Relaxed structures: P63/mmc Ti(0001) on Aem2 Ta3S2(010)

12 cells of Ti(0001) on 2 of Ta3S2(010), with [11-20] along [001]; the film is strained by −1.8% and −4.1% in the plane and +1.9% along its normal. The learned potential PET-MAD placed the film on the substrate, for up to three pairs of terminations. DFT then relaxed up to 6 Å on each side of the interface, with the rest of the substrate held and the rest of the film rigid, and the same atoms of each slab alone.

The interface (S32Ta48Ti60), relaxed in r2SCAN+rVV10:
140
Lattice="5.6194 0 0 0 14.9526 0 0 0 40.32" pbc="T T F"
S 3.409 1.159 6.836
S 0.596 6.31 6.834
S 3.409 8.636 6.836
S 0.596 13.786 6.834
Ta 1.389 0.734 8.147
S 0.696 3.051 8.121
S 3.504 4.421 8.12
Ta 4.198 6.739 8.148
Ta 1.389 8.211 8.147
S 0.696 10.528 8.121
S 3.504 11.898 8.12
Ta 4.198 14.215 8.148
Ta 4.195 2.107 9.054
Ta 1.388 5.37 9.054
Ta 4.195 9.583 9.054
Ta 1.388 12.846 9.054
Ta 2.759 0.037 10.527
Ta 1.304 2.588 10.477
Ta 4.111 4.886 10.477
Ta 5.569 7.438 10.525
Ta 2.759 7.513 10.527
Ta 1.304 10.064 10.477
Ta 4.111 12.363 10.477
Ta 5.569 14.914 10.525
Ta 4.247 2.099 11.923
Ta 1.437 5.378 11.923
Ta 4.247 9.575 11.923
Ta 1.437 12.854 11.923
S 0.707 3.11 12.794
S 3.517 4.367 12.794
S 0.707 10.586 12.794
S 3.517 11.843 12.794
Ta 1.398 0.782 12.936
Ta 4.208 6.694 12.936
Ta 1.398 8.258 12.936
Ta 4.208 14.171 12.936
S 3.506 1.29 14.097
S 0.696 6.187 14.097
S 3.506 8.766 14.097
S 0.696 13.663 14.097
S 0.696 1.29 15.492
S 3.506 6.187 15.492
S 0.696 8.766 15.492
S 3.506 13.663 15.492
Ta 4.208 0.782 16.652
Ta 1.398 6.694 16.652
Ta 4.208 8.258 16.652
Ta 1.398 14.171 16.652
S 3.517 3.11 16.794
S 0.707 4.367 16.794
S 3.517 10.586 16.794
S 0.707 11.843 16.794
Ta 1.437 2.099 17.666
Ta 4.247 5.378 17.666
Ta 1.437 9.575 17.666
Ta 4.247 12.854 17.666
Ta 5.594 0.059 19.082
Ta 1.303 4.868 19.14
Ta 2.787 7.435 19.053
Ta 5.596 7.513 19.054
Ta 4.119 10.087 19.137
Ta 1.28 12.347 19.146
Ta 2.784 14.89 19.084
Ta 4.081 2.605 19.162
Ta 1.479 2.157 20.515
Ta 4.22 5.322 20.494
Ta 1.416 9.621 20.487
Ta 4.294 12.789 20.502
Ta 1.423 6.726 21.427
Ta 4.253 8.219 21.415
Ta 4.217 0.742 21.52
Ta 1.446 14.191 21.525
S 0.683 4.397 21.572
S 3.5 10.543 21.588
S 0.723 11.849 21.627
S 3.519 3.091 21.685
S 0.67 1.28 22.618
S 3.52 13.612 22.624
S 3.521 6.254 22.652
S 0.715 8.713 22.653
Ti 5.12 12.332 23.847
Ti 2.284 2.482 23.88
Ti 0.905 4.983 24.058
Ti 3.669 9.967 24.078
Ti 2.132 12.406 24.227
Ti 4.917 2.338 24.297
Ti 5.068 7.375 24.255
Ti 2.244 7.533 24.253
Ti 3.474 0.042 24.513
Ti 3.637 4.778 24.463
Ti 0.628 14.834 24.505
Ti 0.828 10.023 24.601
Ti 0.78 3.374 26.394
Ti 2.166 5.862 26.539
Ti 3.631 8.39 26.496
Ti 2.086 0.911 26.629
Ti 3.544 3.229 26.599
Ti 4.994 5.787 26.571
Ti 4.939 10.888 26.573
Ti 0.787 13.202 26.575
Ti 3.603 13.301 26.578
Ti 0.79 8.258 26.667
Ti 2.276 10.815 26.652
Ti 4.966 0.845 26.766
Ti 2.17 2.433 28.991
Ti 4.98 2.433 28.991
Ti 0.766 4.925 28.991
Ti 3.575 4.925 28.991
Ti 2.17 7.417 28.991
Ti 4.98 7.417 28.991
Ti 0.766 9.909 28.991
Ti 3.575 9.909 28.991
Ti 2.17 12.401 28.991
Ti 4.98 12.401 28.991
Ti 0.766 14.893 28.991
Ti 3.575 14.893 28.991
Ti 2.169 0.831 31.384
Ti 4.979 0.831 31.384
Ti 0.764 3.323 31.384
Ti 3.574 3.323 31.384
Ti 2.169 5.815 31.384
Ti 4.979 5.815 31.384
Ti 0.764 8.307 31.384
Ti 3.574 8.307 31.384
Ti 2.169 10.799 31.384
Ti 4.979 10.799 31.384
Ti 0.764 13.291 31.384
Ti 3.574 13.291 31.384
Ti 2.162 2.449 33.597
Ti 4.972 2.449 33.597
Ti 0.757 4.941 33.597
Ti 3.567 4.941 33.597
Ti 2.162 7.433 33.597
Ti 4.972 7.433 33.597
Ti 0.757 9.925 33.597
Ti 3.567 9.925 33.597
Ti 2.162 12.417 33.597
Ti 4.972 12.417 33.597
Ti 0.757 14.91 33.597
Ti 3.567 14.91 33.597

The strained slab of P63/mmc Ti(0001) alone (Ti60), relaxed in r2SCAN+rVV10:
60
Lattice="5.6194 0 0 0 14.9526 0 0 0 22.4" pbc="T T F"
Ti 2.233 2.387 6.569
Ti 5.043 2.381 6.579
Ti 0.829 4.875 6.577
Ti 3.636 4.88 6.573
Ti 2.234 7.367 6.573
Ti 5.045 7.368 6.574
Ti 0.83 9.861 6.576
Ti 3.637 9.861 6.575
Ti 2.234 12.352 6.574
Ti 5.043 12.354 6.574
Ti 0.828 14.846 6.575
Ti 3.641 14.844 6.575
Ti 2.235 0.792 8.778
Ti 5.044 0.788 8.786
Ti 0.829 3.28 8.782
Ti 3.637 3.284 8.779
Ti 2.233 5.775 8.783
Ti 5.042 5.773 8.782
Ti 0.83 8.266 8.782
Ti 3.638 8.266 8.78
Ti 2.234 10.759 8.783
Ti 5.043 10.758 8.781
Ti 0.83 13.25 8.781
Ti 3.638 13.25 8.782
Ti 2.235 2.373 11.202
Ti 5.044 2.373 11.202
Ti 0.83 4.865 11.202
Ti 3.639 4.865 11.202
Ti 2.235 7.357 11.202
Ti 5.044 7.357 11.202
Ti 0.83 9.849 11.202
Ti 3.639 9.849 11.202
Ti 2.235 12.341 11.202
Ti 5.044 12.341 11.202
Ti 0.83 14.833 11.202
Ti 3.639 14.833 11.202
Ti 2.233 0.771 13.595
Ti 5.043 0.771 13.595
Ti 0.828 3.263 13.595
Ti 3.638 3.263 13.595
Ti 2.233 5.755 13.595
Ti 5.043 5.755 13.595
Ti 0.828 8.247 13.595
Ti 3.638 8.247 13.595
Ti 2.233 10.739 13.595
Ti 5.043 10.739 13.595
Ti 0.828 13.231 13.595
Ti 3.638 13.231 13.595
Ti 2.226 2.389 15.809
Ti 5.036 2.389 15.809
Ti 0.821 4.881 15.809
Ti 3.631 4.881 15.809
Ti 2.226 7.373 15.809
Ti 5.036 7.373 15.809
Ti 0.821 9.865 15.809
Ti 3.631 9.865 15.809
Ti 2.226 12.357 15.809
Ti 5.036 12.357 15.809
Ti 0.821 14.85 15.809
Ti 3.631 14.85 15.809
